Relaxed structures from a DFT study of the Zr adatom on Si/Zr-terminated C49 ZrSi2(001)

They can include metastable forms and reference structures, such as a clean host or a free molecule. Learned potentials proposed many of the starting structures, and made any amorphous part.

A slab (Si60Zr31), relaxed in r2SCAN with the first 45 atoms held:
91
Lattice="9.2195 7.4329 0 -9.2195 7.4329 0 0 0 24" pbc="T T F"
Zr 0 1.574 6.5
Si -1.844 3.713 6.5
Si 1.844 3.713 6.5
Si -7.376 6.665 6.5
Si -3.688 6.665 6.5
Si 0 6.665 6.5
Si 3.688 6.665 6.5
Si 7.376 6.665 6.5
Zr -5.532 9.007 6.5
Zr -1.844 9.007 6.5
Zr 1.844 9.007 6.5
Zr 5.532 9.007 6.5
Si -3.688 11.146 6.5
Si 0 11.146 6.5
Si 3.688 11.146 6.5
Si -3.688 3.72 8.333
Si 0 3.72 8.333
Si 3.688 3.72 8.333
Zr -5.532 5.859 8.333
Zr -1.844 5.859 8.333
Zr 1.844 5.859 8.333
Zr 5.532 5.859 8.333
Si -7.376 8.201 8.333
Si -3.688 8.201 8.333
Si 0 8.201 8.333
Si 3.688 8.201 8.333
Si 7.376 8.201 8.333
Si -1.844 11.153 8.333
Si 1.844 11.153 8.333
Zr 0 13.291 8.333
Zr 0 1.574 10.166
Si -1.844 3.713 10.166
Si 1.844 3.713 10.166
Si -7.376 6.665 10.166
Si -3.688 6.665 10.166
Si 0 6.665 10.166
Si 3.688 6.665 10.166
Si 7.376 6.665 10.166
Zr -5.532 9.007 10.166
Zr -1.844 9.007 10.166
Zr 1.844 9.007 10.166
Zr 5.532 9.007 10.166
Si -3.688 11.146 10.166
Si 0 11.146 10.166
Si 3.688 11.146 10.166
Si -3.68 3.702 11.993
Si 0.008 3.7 12.006
Si 3.702 3.696 12.043
Zr -5.538 5.857 12.006
Zr -1.843 5.868 11.998
Zr 1.844 5.859 12.008
Zr 5.523 5.874 12.009
Si -7.362 8.221 12.025
Si -3.708 8.213 12.023
Si 0.005 8.197 12.006
Si 3.683 8.216 12.008
Si 7.379 8.195 12.025
Si -1.855 11.14 11.988
Si 1.866 11.132 11.976
Zr -0.002 13.312 12.01
Si 0.05 11.167 13.683
Si -7.364 6.688 13.83
Si -3.679 6.665 13.833
Si -0.014 6.694 13.85
Si 3.646 6.709 13.822
Si 7.372 6.659 13.848
Zr -1.828 8.956 13.844
Si 3.723 11.121 13.845
Si -3.652 11.224 13.833
Zr 0.009 1.511 13.919
Si -1.835 3.692 13.894
Si 1.849 3.701 13.917
Zr 5.536 8.949 13.912
Zr 1.817 8.971 13.917
Zr -5.523 8.966 13.988
Si -3.705 3.746 15.547
Si 0.014 3.752 15.561
Zr -1.846 5.828 15.578
Zr -5.518 5.852 15.579
Zr 1.817 5.902 15.59
Zr 5.441 5.997 15.602
Si 1.936 11.204 15.588
Zr 0.038 13.243 15.58
Si 3.667 3.877 15.672
Si -7.398 7.892 15.832
Si -3.652 7.904 15.846
Si 7.416 7.9 15.821
Si 3.635 8.013 15.791
Si -0.06 7.927 15.901
Si -0.331 10.328 15.89
Zr -3.098 10.441 16.276

A slab (Si60Zr31), relaxed in r2SCAN with the first 45 atoms held:
91
Lattice="9.2195 7.4329 0 -9.2195 7.4329 0 0 0 24" pbc="T T F"
Zr 0 1.574 6.5
Si -1.844 3.713 6.5
Si 1.844 3.713 6.5
Si -7.376 6.665 6.5
Si -3.688 6.665 6.5
Si 0 6.665 6.5
Si 3.688 6.665 6.5
Si 7.376 6.665 6.5
Zr -5.532 9.007 6.5
Zr -1.844 9.007 6.5
Zr 1.844 9.007 6.5
Zr 5.532 9.007 6.5
Si -3.688 11.146 6.5
Si 0 11.146 6.5
Si 3.688 11.146 6.5
Si -3.688 3.72 8.333
Si 0 3.72 8.333
Si 3.688 3.72 8.333
Zr -5.532 5.859 8.333
Zr -1.844 5.859 8.333
Zr 1.844 5.859 8.333
Zr 5.532 5.859 8.333
Si -7.376 8.201 8.333
Si -3.688 8.201 8.333
Si 0 8.201 8.333
Si 3.688 8.201 8.333
Si 7.376 8.201 8.333
Si -1.844 11.153 8.333
Si 1.844 11.153 8.333
Zr 0 13.291 8.333
Zr 0 1.574 10.166
Si -1.844 3.713 10.166
Si 1.844 3.713 10.166
Si -7.376 6.665 10.166
Si -3.688 6.665 10.166
Si 0 6.665 10.166
Si 3.688 6.665 10.166
Si 7.376 6.665 10.166
Zr -5.532 9.007 10.166
Zr -1.844 9.007 10.166
Zr 1.844 9.007 10.166
Zr 5.532 9.007 10.166
Si -3.688 11.146 10.166
Si 0 11.146 10.166
Si 3.688 11.146 10.166
Si -3.696 3.702 11.976
Si 0.001 3.701 12.009
Si 3.687 3.701 12.009
Zr -5.527 5.857 11.991
Zr -1.848 5.862 12.006
Zr 1.844 5.862 12.035
Zr 5.536 5.862 12.006
Si -7.376 8.189 12.035
Si -3.699 8.221 12.012
Si -0.004 8.207 12.011
Si 3.692 8.207 12.011
Si 7.387 8.22 12.011
Si -1.836 11.134 11.976
Si 1.844 11.134 11.991
Zr -0.004 13.29 11.991
Si -7.376 6.59 13.816
Si -3.719 6.694 13.812
Si -0.023 6.694 13.833
Si 3.711 6.695 13.833
Si 7.407 6.694 13.812
Zr 0.008 1.532 13.926
Si -1.885 3.713 13.85
Si 1.844 3.733 13.874
Zr 1.844 8.944 13.904
Zr -5.539 8.965 13.926
Zr -1.862 8.957 13.913
Zr 5.55 8.957 13.913
Si -3.647 11.146 13.851
Si -0.005 11.118 13.884
Si 3.692 11.118 13.884
Si 1.844 11.184 15.536
Si -3.676 3.76 15.552
Si -0.161 3.908 15.552
Si 3.848 3.908 15.552
Zr -5.516 5.825 15.581
Zr -1.903 5.942 15.583
Zr 1.844 5.927 15.579
Zr 5.59 5.942 15.583
Si -1.855 11.193 15.552
Zr -0.016 13.258 15.581
Si -7.375 7.793 15.812
Si -3.723 7.959 15.801
Si -0.014 7.975 15.799
Si 3.702 7.975 15.799
Si 7.411 7.959 15.801
Zr 1.844 2.755 16.584

A slab (Si60Zr31), relaxed in r2SCAN with the first 45 atoms held:
91
Lattice="9.2195 7.4329 0 -9.2195 7.4329 0 0 0 24" pbc="T T F"
Zr 0 1.574 6.5
Si -1.844 3.713 6.5
Si 1.844 3.713 6.5
Si -7.376 6.665 6.5
Si -3.688 6.665 6.5
Si 0 6.665 6.5
Si 3.688 6.665 6.5
Si 7.376 6.665 6.5
Zr -5.532 9.007 6.5
Zr -1.844 9.007 6.5
Zr 1.844 9.007 6.5
Zr 5.532 9.007 6.5
Si -3.688 11.146 6.5
Si 0 11.146 6.5
Si 3.688 11.146 6.5
Si -3.688 3.72 8.333
Si 0 3.72 8.333
Si 3.688 3.72 8.333
Zr -5.532 5.859 8.333
Zr -1.844 5.859 8.333
Zr 1.844 5.859 8.333
Zr 5.532 5.859 8.333
Si -7.376 8.201 8.333
Si -3.688 8.201 8.333
Si 0 8.201 8.333
Si 3.688 8.201 8.333
Si 7.376 8.201 8.333
Si -1.844 11.153 8.333
Si 1.844 11.153 8.333
Zr 0 13.291 8.333
Zr 0 1.574 10.166
Si -1.844 3.713 10.166
Si 1.844 3.713 10.166
Si -7.376 6.665 10.166
Si -3.688 6.665 10.166
Si 0 6.665 10.166
Si 3.688 6.665 10.166
Si 7.376 6.665 10.166
Zr -5.532 9.007 10.166
Zr -1.844 9.007 10.166
Zr 1.844 9.007 10.166
Zr 5.532 9.007 10.166
Si -3.688 11.146 10.166
Si 0 11.146 10.166
Si 3.688 11.146 10.166
Si -1.841 11.168 11.948
Si -3.696 3.72 12.006
Si -0.018 3.709 11.995
Si 3.684 3.69 11.985
Zr 1.859 5.847 12.034
Zr -5.517 5.897 12.03
Zr -1.857 5.882 12.021
Zr 5.518 5.853 12.022
Si -7.403 8.194 12.008
Si -3.691 8.168 12.002
Si 0.065 8.176 11.982
Si 3.684 8.198 12.03
Si 7.347 8.201 12.016
Si 1.865 11.15 11.99
Zr -0.005 13.311 12.007
Zr -1.73 8.981 13.686
Si -7.373 6.672 13.848
Si 7.354 6.685 13.832
Zr -5.57 8.959 13.818
Zr -0.045 1.525 13.89
Si -1.868 3.711 13.898
Si 1.836 3.679 13.916
Si -0.017 6.693 13.851
Si 3.682 6.689 13.855
Zr 5.506 8.962 13.934
Si -3.678 11.077 13.937
Si 0.027 11.158 13.879
Si 3.687 11.19 13.928
Zr 1.835 8.971 13.955
Si -3.629 6.965 14.065
Si -3.713 3.805 15.568
Si -0.011 3.752 15.551
Zr -1.829 5.824 15.611
Zr 5.538 5.835 15.609
Zr 1.813 5.888 15.595
Zr -5.53 5.966 15.627
Si -1.793 11.169 15.586
Si 1.852 11.243 15.569
Zr -0.019 13.315 15.569
Si 3.681 3.67 15.666
Si 3.68 7.916 15.842
Si 7.337 7.945 15.807
Si -0.187 7.992 15.836
Si -7.588 8.01 15.852
Zr -3.201 8.891 16.135
Si -5.719 8.916 16.757

A slab (Si60Zr31), relaxed in r2SCAN with the first 45 atoms held:
91
Lattice="9.2195 7.4329 0 -9.2195 7.4329 0 0 0 24" pbc="T T F"
Zr 0 1.574 6.5
Si -1.844 3.713 6.5
Si 1.844 3.713 6.5
Si -7.376 6.665 6.5
Si -3.688 6.665 6.5
Si 0 6.665 6.5
Si 3.688 6.665 6.5
Si 7.376 6.665 6.5
Zr -5.532 9.007 6.5
Zr -1.844 9.007 6.5
Zr 1.844 9.007 6.5
Zr 5.532 9.007 6.5
Si -3.688 11.146 6.5
Si 0 11.146 6.5
Si 3.688 11.146 6.5
Si -3.688 3.72 8.333
Si 0 3.72 8.333
Si 3.688 3.72 8.333
Zr -5.532 5.859 8.333
Zr -1.844 5.859 8.333
Zr 1.844 5.859 8.333
Zr 5.532 5.859 8.333
Si -7.376 8.201 8.333
Si -3.688 8.201 8.333
Si 0 8.201 8.333
Si 3.688 8.201 8.333
Si 7.376 8.201 8.333
Si -1.844 11.153 8.333
Si 1.844 11.153 8.333
Zr 0 13.291 8.333
Zr 0 1.574 10.166
Si -1.844 3.713 10.166
Si 1.844 3.713 10.166
Si -7.376 6.665 10.166
Si -3.688 6.665 10.166
Si 0 6.665 10.166
Si 3.688 6.665 10.166
Si 7.376 6.665 10.166
Zr -5.532 9.007 10.166
Zr -1.844 9.007 10.166
Zr 1.844 9.007 10.166
Zr 5.532 9.007 10.166
Si -3.688 11.146 10.166
Si 0 11.146 10.166
Si 3.688 11.146 10.166
Si -3.688 3.707 11.99
Si -0.005 3.702 11.978
Si 3.688 3.71 11.97
Zr -5.532 5.874 12.012
Zr -1.84 5.868 12.005
Zr 1.85 5.861 12.007
Zr 5.526 5.861 12.007
Si -7.387 8.184 12.019
Si -3.676 8.184 12.019
Si 0.009 8.201 12.012
Si 3.688 8.207 12.016
Si 7.367 8.201 12.012
Si -1.839 11.135 11.978
Si 1.844 11.14 11.99
Zr -0.004 13.301 12.005
Si -7.382 6.633 13.847
Si -3.682 6.635 13.848
Si 0.004 6.669 13.822
Si 3.688 6.697 13.831
Si 7.372 6.669 13.822
Zr -0.025 1.521 13.888
Si -1.844 3.697 13.89
Si 1.83 3.701 13.868
Zr -5.532 8.956 13.882
Zr -1.818 8.954 13.888
Zr 1.845 8.957 13.912
Zr 5.531 8.957 13.912
Si -3.674 11.134 13.868
Si 0 11.13 13.89
Si 3.688 11.147 13.908
Si 0.015 3.752 15.54
Si 3.688 3.816 15.509
Si -1.858 11.185 15.54
Si -3.679 3.774 15.552
Zr -1.813 5.848 15.588
Zr -5.532 5.862 15.599
Zr 1.831 5.89 15.584
Zr 5.544 5.89 15.584
Si 1.835 11.207 15.552
Zr -0.032 13.281 15.588
Si 3.688 7.95 15.81
Si -7.464 7.963 15.837
Si -3.601 7.965 15.838
Si -0.001 7.953 15.791
Si 7.377 7.953 15.791
Zr -5.533 9.089 17.043

A slab (Si60Zr31), relaxed in r2SCAN with the first 45 atoms held:
91
Lattice="9.2195 7.4329 0 -9.2195 7.4329 0 0 0 24" pbc="T T F"
Zr 0 1.574 6.5
Si -1.844 3.713 6.5
Si 1.844 3.713 6.5
Si -7.376 6.665 6.5
Si -3.688 6.665 6.5
Si 0 6.665 6.5
Si 3.688 6.665 6.5
Si 7.376 6.665 6.5
Zr -5.532 9.007 6.5
Zr -1.844 9.007 6.5
Zr 1.844 9.007 6.5
Zr 5.532 9.007 6.5
Si -3.688 11.146 6.5
Si 0 11.146 6.5
Si 3.688 11.146 6.5
Si -3.688 3.72 8.333
Si 0 3.72 8.333
Si 3.688 3.72 8.333
Zr -5.532 5.859 8.333
Zr -1.844 5.859 8.333
Zr 1.844 5.859 8.333
Zr 5.532 5.859 8.333
Si -7.376 8.201 8.333
Si -3.688 8.201 8.333
Si 0 8.201 8.333
Si 3.688 8.201 8.333
Si 7.376 8.201 8.333
Si -1.844 11.153 8.333
Si 1.844 11.153 8.333
Zr 0 13.291 8.333
Zr 0 1.574 10.166
Si -1.844 3.713 10.166
Si 1.844 3.713 10.166
Si -7.376 6.665 10.166
Si -3.688 6.665 10.166
Si 0 6.665 10.166
Si 3.688 6.665 10.166
Si 7.376 6.665 10.166
Zr -5.532 9.007 10.166
Zr -1.844 9.007 10.166
Zr 1.844 9.007 10.166
Zr 5.532 9.007 10.166
Si -3.688 11.146 10.166
Si 0 11.146 10.166
Si 3.688 11.146 10.166
Si -3.688 3.696 11.99
Si 0.011 3.706 11.995
Si 3.688 3.699 12.003
Zr -5.532 5.855 12.002
Zr -1.853 5.865 11.995
Zr 1.845 5.867 12.013
Zr 5.53 5.867 12.013
Si -7.363 8.204 12.016
Si -3.7 8.204 12.016
Si -0.003 8.221 12.008
Si 3.688 8.198 12.034
Si 7.378 8.221 12.008
Si -1.855 11.139 11.995
Si 1.845 11.129 11.99
Zr 0.009 13.298 11.995
Si -7.363 6.673 13.83
Si -3.7 6.673 13.83
Si -0.047 6.713 13.812
Si 7.422 6.713 13.812
Zr 0.018 1.52 13.898
Si -1.867 3.701 13.881
Si 1.845 3.689 13.902
Si 3.688 6.692 13.874
Zr 1.842 8.943 13.931
Zr 5.533 8.943 13.931
Zr -5.532 8.967 13.93
Zr -1.862 8.953 13.898
Si -3.689 11.122 13.902
Si 0.023 11.134 13.881
Si 3.688 11.126 13.925
Si -0.044 3.745 15.526
Zr 1.705 5.877 15.546
Zr 5.67 5.877 15.546
Si -1.8 11.178 15.526
Si -3.682 3.762 15.561
Zr -5.532 5.876 15.596
Zr -1.864 5.878 15.582
Si 1.839 11.194 15.561
Zr 0.02 13.311 15.582
Si 3.688 3.791 15.701
Si -7.37 7.941 15.806
Si -3.693 7.941 15.806
Si -0.051 7.988 15.791
Si 7.427 7.988 15.791
Si 3.688 7.837 15.961
Zr 3.688 5.621 17.61

A slab (Si60Zr31), relaxed in r2SCAN with the first 45 atoms held:
91
Lattice="9.2195 7.4329 0 -9.2195 7.4329 0 0 0 24" pbc="T T F"
Zr 0 1.574 6.5
Si -1.844 3.713 6.5
Si 1.844 3.713 6.5
Si -7.376 6.665 6.5
Si -3.688 6.665 6.5
Si 0 6.665 6.5
Si 3.688 6.665 6.5
Si 7.376 6.665 6.5
Zr -5.532 9.007 6.5
Zr -1.844 9.007 6.5
Zr 1.844 9.007 6.5
Zr 5.532 9.007 6.5
Si -3.688 11.146 6.5
Si 0 11.146 6.5
Si 3.688 11.146 6.5
Si -3.688 3.72 8.333
Si 0 3.72 8.333
Si 3.688 3.72 8.333
Zr -5.532 5.859 8.333
Zr -1.844 5.859 8.333
Zr 1.844 5.859 8.333
Zr 5.532 5.859 8.333
Si -7.376 8.201 8.333
Si -3.688 8.201 8.333
Si 0 8.201 8.333
Si 3.688 8.201 8.333
Si 7.376 8.201 8.333
Si -1.844 11.153 8.333
Si 1.844 11.153 8.333
Zr 0 13.291 8.333
Zr 0 1.574 10.166
Si -1.844 3.713 10.166
Si 1.844 3.713 10.166
Si -7.376 6.665 10.166
Si -3.688 6.665 10.166
Si 0 6.665 10.166
Si 3.688 6.665 10.166
Si 7.376 6.665 10.166
Zr -5.532 9.007 10.166
Zr -1.844 9.007 10.166
Zr 1.844 9.007 10.166
Zr 5.532 9.007 10.166
Si -3.688 11.146 10.166
Si 0 11.146 10.166
Si 3.688 11.146 10.166
Si -3.692 3.712 12.008
Si -0.018 3.718 11.973
Si 3.689 3.723 11.972
Zr -5.517 5.89 12.039
Zr -1.856 5.879 12.036
Zr 1.847 5.858 12.027
Zr 5.535 5.87 12.017
Si -7.397 8.181 11.982
Si -3.689 8.155 12.004
Si 0.036 8.197 11.994
Si 3.689 8.203 12.024
Si 7.361 8.192 12.015
Si 1.857 11.143 11.996
Si -1.839 11.158 11.977
Zr -0.005 13.298 12.007
Zr 0.006 1.537 13.841
Si -0.016 6.698 13.84
Si 3.7 6.683 13.841
Zr -5.618 8.992 13.751
Zr -1.763 8.98 13.765
Si -1.856 3.71 13.908
Si 1.833 3.707 13.9
Si -7.383 6.699 13.854
Si 7.4 6.695 13.853
Zr 1.836 8.953 13.943
Zr 5.54 8.953 13.937
Si -3.685 11.138 13.869
Si 0.008 11.147 13.909
Si 3.698 11.149 13.912
Si -3.698 7.026 14.117
Si 3.664 3.736 15.62
Si -3.692 3.772 15.563
Si -0.006 3.773 15.591
Zr 5.553 5.845 15.589
Zr -5.54 5.861 15.594
Zr -1.862 5.869 15.593
Zr 1.847 5.904 15.594
Si -1.821 11.166 15.628
Si 1.845 11.21 15.563
Zr 0.013 13.307 15.599
Si 3.701 7.933 15.818
Si -0.103 7.956 15.82
Si -7.218 8.005 15.888
Si 7.345 7.971 15.879
Zr -3.701 9.197 16.02
Si 0.058 1.651 16.762
